Relaxed surfaces of TaNi12In6Te12 (P21/m)

Miller indices refer to the conventional cell with roughly a = 7.8 Å, b = 15.8 Å, c = 11.7 Å, beta = 120.0°. A slab's termination, or an adsorbate's site, needn't be the most stable one. Unless it was free, the lattice is the bulk crystal's, which may come from another functional.

A (010) slab (12 In, 24 Ni, 2 Ta and 24 Te atoms), relaxed in r2SCAN+rVV10 with the first 19 atoms held:
62
Lattice="7.827 0 0 1.9639 10.1606 0 0 0 29.3745" pbc="T T F"
Te 3.906 2.249 12.494
Te 7.826 2.343 12.476
Te 5.861 5.617 12.488
Te 1.969 5.654 12.519
Te 3.979 8.986 12.476
Te 7.764 8.984 12.485
Ta 0 0 13.964
Te 2.027 1.177 15.444
Te 3.93 4.543 15.441
Te 7.822 4.506 15.41
Te 5.884 7.912 15.434
Te 5.811 1.175 15.453
Te 1.965 7.817 15.453
Ni 0.004 0.003 16.548
Ni 1.952 3.422 16.555
Ni 5.888 3.413 16.579
Ni 3.952 6.784 16.6
Ni 7.811 6.754 16.585
Ni 5.885 10.144 16.616
Te 3.91 2.249 7.501
Te 7.824 2.246 7.505
Te 1.954 5.624 7.469
Te 5.872 5.644 7.496
Te 3.911 9.022 7.484
Te 7.831 9.047 7.486
Ni 1.951 3.38 8.636
Ni 5.87 3.39 8.621
Ni 3.89 6.753 8.602
Ni 7.85 6.782 8.583
Ni 5.864 10.151 8.64
Ni 1.966 10.147 8.654
In 5.875 7.86 9.917
In 1.944 1.134 9.992
In 5.872 1.121 9.967
In 3.913 4.515 9.98
In 7.822 4.534 9.96
In 1.953 7.89 9.985
Ni 3.909 0.017 11.343
Ni 1.981 3.412 11.38
Ni 5.84 3.375 11.359
Ni 7.826 6.735 11.386
Ni 3.917 6.753 11.369
Ni 9.782 10.159 11.399
In 3.913 2.34 17.942
In 7.841 2.287 17.932
In 3.926 9.036 17.944
In 7.839 9.011 17.943
In 1.977 5.611 17.954
In 5.879 5.634 17.964
Ni 0.006 0.016 19.316
Ni 3.92 0.026 19.266
Ni 1.953 3.405 19.336
Ni 5.886 3.407 19.313
Ni 3.941 6.777 19.285
Ni 7.825 6.755 19.3
Te 5.885 7.92 20.389
Te 3.93 4.543 20.455
Te 7.824 4.519 20.453
Te 2.054 1.194 20.6
Te 5.786 1.191 20.589
Te 1.967 7.772 20.567
Ta 1.965 10.138 21.659

A (12-1) slab (24 In, 48 Ni, 4 Ta and 48 Te atoms), relaxed in r2SCAN+rVV10 with the first 46 atoms held:
124
Lattice="10.3486 0 0 -2.9707 22.1286 0 0 0 26.2507" pbc="T T F"
Te -0.67 12.055 11.075
Ni 5.143 2.397 11.248
Ni 3.648 13.419 11.249
Ni 8.106 6.091 11.291
Ni 6.65 17.17 11.276
Te 2.236 7.532 11.492
In 8.107 15.013 11.597
Te 6.563 0.372 11.716
Te -1.507 18.314 11.792
In 7.368 3.645 11.913
Te 2.955 11.117 11.984
Ni 8.867 1.467 12.158
Ni 1.498 5.229 12.238
Ni 7.374 12.536 12.153
Ni -0.032 16.306 12.194
Te 5.914 6.647 12.416
In 1.482 14.142 12.5
Te 2.171 17.421 12.709
Te 7.433 21.577 12.66
In 0.744 2.762 12.827
Te 6.607 10.216 12.979
Ni 2.245 0.595 13.072
Ni 5.143 4.353 13.136
Ni 0.75 11.659 13.115
Ni 3.648 15.418 13.179
Te -0.714 5.796 13.272
In 5.149 13.251 13.423
Te 0.75 20.72 13.542
Te 5.838 16.564 13.591
In 4.411 1.871 13.75
Te -0.021 9.365 13.834
Ni 4.395 10.784 14.012
Ni 8.867 3.476 14.098
Ni 7.374 14.545 14.092
Ni 2.954 21.835 14.056
Te 2.938 4.895 14.267
In -1.475 12.368 14.338
Te -0.67 15.64 14.535
Te 4.429 19.827 14.458
In 8.134 0.999 14.653
Te 3.657 8.481 14.759
Ni 2.245 2.593 15.002
Ni 8.135 9.921 14.959
Ni 0.75 13.615 15.003
Ni 6.621 20.971 14.975
Te 6.563 3.957 15.176
Te 4.906 15.185 7.37
Te 1.699 9.438 7.84
Te 4.573 21.887 7.82
In 4.473 17.9 7.942
Te 1.993 4.092 7.955
In 2.909 6.933 8.275
Te -1.467 15.012 8.322
Ni 4.291 4.829 8.529
Ni 6.071 19.823 8.558
Ni 2.949 15.943 8.772
Te 5.948 2.978 8.856
In 7.56 17.681 8.853
Te -2.109 20.998 8.875
Te 5.242 9.465 9.114
Ni 3.726 20.022 9.095
In 6.448 5.959 9.203
Te 2.165 13.657 9.193
Ni 6.575 15.311 9.334
Ni 8.138 4.116 9.533
Ni 0.835 7.994 9.601
Ni -0.718 19.109 9.643
In 0.704 16.861 9.74
Te 9.688 2.228 9.816
In 0.03 5.483 9.914
Te 1.481 20.083 9.969
Ni 2.966 9.447 10.087
Te 5.917 12.992 10.101
Ta 5.866 21.751 10.213
Ni 0.006 14.399 10.318
Ni 1.528 3.312 10.365
Ni 4.438 7.16 10.393
Ta 7.361 10.653 10.431
Ni 2.959 18.064 10.37
Ni 6.684 8.092 10.542
Te 9.048 8.549 10.555
Te 2.942 1.268 10.754
In 4.452 15.848 10.778
In 3.701 4.58 11.01
Te 5.179 19.186 11.028
In 2.191 11.433 15.241
Te -2.257 18.955 15.223
In 1.441 0.165 15.473
Te 2.95 14.744 15.497
Te 7.193 7.463 15.695
Ni -0.792 7.92 15.709
Ta 8.88 5.36 15.819
Ni 5.887 1.614 15.933
Ni 1.455 8.853 15.858
Ni 4.364 12.7 15.885
Ni -0.037 20.077 15.881
Ta 7.405 16.39 16.037
Te -0.025 3.021 16.15
Ni 2.927 6.565 16.163
In 5.863 10.529 16.337
Te 1.441 18.058 16.282
Te 6.553 13.785 16.434
In 2.217 21.28 16.511
Ni 5.058 8.018 16.65
Ni 3.64 19.032 16.608
Ni 8.103 11.897 16.718
Ni 9.666 0.702 16.917
In -0.555 10.054 17.048
Te 3.728 2.355 17.058
Te 0.65 6.547 17.137
Ni -0.804 18.119 17.155
Te -0.055 13.034 17.395
Te 5.031 17.144 17.376
In 5.71 20.46 17.398
Ni 2.943 0.069 17.479
Ni 1.602 11.184 17.722
Ni 7.199 18.318 17.693
Te 7.36 1.001 17.928
In 2.984 9.08 17.976
Te 3.899 11.92 18.296
In -1.551 20.241 18.309
Te 4.194 6.574 18.41
Te -1.651 16.254 18.43
Te 0.986 0.828 18.881

A (021) slab (24 In, 48 Ni, 4 Ta and 48 Te atoms), relaxed in r2SCAN+rVV10:
124
Lattice="7.827 0 0 -3.8992 25.8147 0 0 0 28.6102" pbc="T T F"
Te 1.969 2.229 7.547
Te -0.062 8.967 8.314
Te 3.914 17.31 8.822
Te -0.027 17.368 8.762
In 0.067 0.247 8.919
In 3.975 0.202 8.894
Te 0.092 22.836 8.943
Ni -0.118 11.406 9.08
Te 4.006 22.736 9.113
Ni 3.968 11.725 9.223
Ni 2.072 24.365 9.195
Ni 3.677 2.742 9.272
Ni 0.297 2.809 9.293
Ni 1.9 15.926 9.316
Ni -1.924 15.896 9.351
Te 0.001 5.247 9.528
Te 3.973 5.163 9.543
Ni -1.893 24.205 9.474
In -0.01 14.164 9.564
In 3.898 14.315 9.616
Te 1.927 11.735 10.431
In 5.9 2.903 10.729
Te 5.84 11.704 10.675
Ta 0.002 9.668 10.857
Te 1.942 19.89 10.908
Te -1.974 19.958 10.971
Ta 1.982 22.647 11.025
Ni 1.977 5.487 11.062
Ni -0.036 18.343 11.116
In 1.993 2.906 11.158
Ni 5.912 5.49 11.159
Ni 3.919 18.354 11.152
Ni 3.978 1.164 11.349
Ni -1.958 14.123 11.317
Ni 1.942 14.083 11.31
Ni 0.003 1.206 11.394
Te -1.918 25.479 11.512
Te 2.039 7.935 11.584
Te 5.822 7.943 11.61
Te 2.01 25.409 11.565
In 1.942 16.698 11.744
In -1.974 16.738 11.772
Te -0.004 14.28 12.834
Te 3.897 14.315 12.842
In 3.909 5.531 12.884
In 0.078 5.592 12.932
Te -0.081 22.65 12.903
Te 3.944 22.655 13.047
Ni 0.021 8.221 13.141
Ni -1.966 21.032 13.242
Ni 1.938 21.104 13.169
Ni 5.927 3.875 13.285
Ni 3.925 8.2 13.254
Te 3.978 2.319 13.545
Ni 1.982 3.868 13.516
Ni -0.024 16.723 13.496
Ni 3.899 16.751 13.506
Te 0.035 10.743 13.557
Te 3.938 10.692 13.551
In 0.02 19.336 13.611
In 3.867 19.35 13.624
Te 0.014 2.332 13.653
In 1.944 8.298 14.999
In 5.924 8.285 14.987
Te 1.95 25.303 14.957
Ni 1.988 10.911 15.114
Ni 5.892 10.884 15.104
Te -1.974 16.942 15.059
Te 1.929 16.892 15.053
Ni -0.018 23.766 15.094
Te -2.014 25.316 15.065
Ni 3.864 23.759 15.325
Ni 0.026 6.53 15.442
Ni 3.929 6.603 15.369
Ni -1.962 19.435 15.356
Ni 1.943 19.413 15.469
Te 5.847 4.979 15.563
Te 2.045 4.984 15.708
In 1.886 22.043 15.678
In -1.945 22.104 15.726
Te -1.933 13.32 15.769
Te 1.968 13.355 15.776
In 3.938 10.897 16.838
In 0.021 10.937 16.866
Te -0.046 2.225 17.045
Te -0.075 19.7 17.026
Te 3.969 19.692 17
Te 3.882 2.156 17.099
Ni 5.86 0.613 17.216
Ni 1.885 0.656 17.261
Ni 3.922 13.512 17.294
Ni 0.022 13.552 17.3
Ni 2 9.292 17.494
Ni 5.872 9.281 17.458
Ni -0.013 22.147 17.548
Ni 3.879 22.144 17.451
In -0.029 24.729 17.453
Ta -0.018 4.987 17.585
Te 3.938 7.677 17.64
Te 0.022 7.744 17.702
Ta 1.962 17.967 17.754
Te 3.95 15.93 17.936
In 3.891 24.731 17.881
Te 0.037 15.9 18.179
In -1.934 13.319 18.994
In 1.974 13.47 19.046
Ni 3.857 3.429 19.136
Te 1.963 22.388 19.082
Te -2.009 22.471 19.067
Ni 0.064 11.709 19.295
Ni 3.888 11.738 19.26
Ni 1.667 24.825 19.317
Ni -1.713 24.892 19.339
Ni -0.108 3.269 19.415
Ni -2.005 15.909 19.387
Te 5.785 4.899 19.497
Ni 2.082 16.228 19.53
In 1.889 1.617 19.716
In 5.796 1.572 19.691
Te 1.872 4.798 19.668
Te 1.991 10.267 19.849
Te 5.876 10.324 19.788
Te 2.026 18.667 20.296
Te -0.005 25.405 21.063

A (010) slab (24 In, 48 Ni, 4 Ta and 48 Te atoms), relaxed in r2SCAN+rVV10:
124
Lattice="10.3486 0 0 -2.9707 15.3695 0 0 0 30.8202" pbc="T T F"
Ta 0.017 0.002 7.723
Te 0.783 2.267 8.785
Te -1.391 13.55 8.771
Te 5.055 14.913 8.798
Te 4.451 0.882 8.921
Te 3.72 4.75 8.932
Te -0.04 6.012 8.898
Te 6.661 7.273 8.902
Te 2.976 8.512 8.891
Te -0.742 9.773 8.896
Te 2.228 12.319 8.916
Te 7.405 3.459 8.955
Te 5.934 11.057 8.964
Ni 0.033 0.006 10.05
Ni 2.995 2.591 10.047
Ni 2.171 6.422 10.007
Ni 1.481 10.18 10.018
Ni 0.775 14.09 10.003
Ni 6.661 1.312 10.058
Ni -0.729 3.878 10.093
Ni 5.927 5.161 10.058
Ni 8.852 7.688 10.097
Ni 5.171 8.934 10.066
Ni -2.192 11.485 10.084
Ni 4.435 12.769 10.064
In 2.281 0.424 11.4
In 8.865 1.72 11.427
In 5.184 3.002 11.39
In 1.53 4.321 11.4
In 8.143 5.566 11.42
In 4.397 6.816 11.404
In 0.724 8.097 11.434
In 7.381 9.377 11.431
In 3.676 10.658 11.4
In 0.076 11.927 11.371
In 6.661 13.214 11.406
In 2.923 14.503 11.397
Ni 6.626 1.295 12.775
Ni 2.977 2.569 12.769
Ni -0.737 3.848 12.777
Ni 5.938 5.085 12.787
Ni 5.14 8.994 12.812
Ni 1.506 10.224 12.821
Ni -2.212 11.52 12.763
Ni 4.446 12.788 12.757
Ni 0.751 14.074 12.795
Ni -2.943 15.367 12.775
Ni 2.251 6.436 12.857
Ni -1.482 7.681 12.854
Te 4.416 0.85 13.906
Te 0.78 2.197 13.905
Te 7.412 3.396 13.917
Te 3.729 4.686 13.893
Te 0.059 5.927 13.948
Te 6.57 7.24 13.908
Te -0.708 9.884 13.931
Te 5.931 11.117 13.905
Te 2.249 12.375 13.891
Te -1.423 13.61 13.917
Te 5.097 14.93 13.884
Te 2.953 8.556 13.979
Ta 8.854 7.687 15.444
Ta -2.962 15.368 15.376
Te 2.939 14.498 16.841
Te 2.293 0.445 16.912
Te 8.804 1.757 16.872
Te 5.134 2.999 16.927
Te 1.451 4.289 16.903
Te 8.083 5.487 16.916
Te 4.448 6.835 16.915
Te 0.796 8.124 16.936
Te 7.316 9.445 16.903
Te 3.644 10.68 16.929
Te -0.038 11.937 16.915
Te 6.6 13.171 16.889
Ni 10.346 0.003 17.966
Ni 6.612 1.248 17.963
Ni 2.925 2.599 18.033
Ni 9.601 3.837 18.043
Ni 2.237 6.39 18.046
Ni 8.836 7.688 18.045
Ni 5.141 8.981 18.025
Ni 4.386 12.831 17.999
Ni 0.753 14.061 18.008
Ni 5.886 5.116 18.051
Ni 1.446 10.266 18.064
Ni 8.105 11.534 18.057
In 4.466 0.869 19.416
In 0.72 2.119 19.4
In 7.333 3.363 19.42
In 3.68 4.683 19.431
In -0.001 5.965 19.393
In 6.582 7.261 19.42
In 2.969 8.551 19.424
In -0.768 9.84 19.414
In 5.817 11.127 19.449
In 2.217 12.396 19.42
In -1.489 13.677 19.39
In 5.169 14.957 19.386
Ni 9.592 3.807 20.727
Ni 8.084 11.569 20.736
Ni -2.96 15.366 20.723
Ni 6.693 1.263 20.813
Ni 2.936 2.524 20.762
Ni 5.868 5.094 20.773
Ni 2.203 6.373 20.762
Ni 8.83 7.679 20.77
Ni 5.117 8.965 20.817
Ni 1.457 10.285 20.756
Ni 4.411 12.874 20.802
Ni 0.721 14.12 20.754
Te 2.202 0.412 21.918
Te 8.903 1.673 21.922
Te 5.143 2.935 21.888
Te 1.459 4.226 21.865
Te 4.412 6.803 21.899
Te 3.664 10.735 21.905
Te -0.041 11.998 21.856
Te 6.634 13.282 21.924
Te 2.916 14.542 21.929
Te 8.08 5.417 22.035
Te 0.838 8.141 22.022
Te 7.284 9.504 22.049
Ta 8.846 7.683 23.097
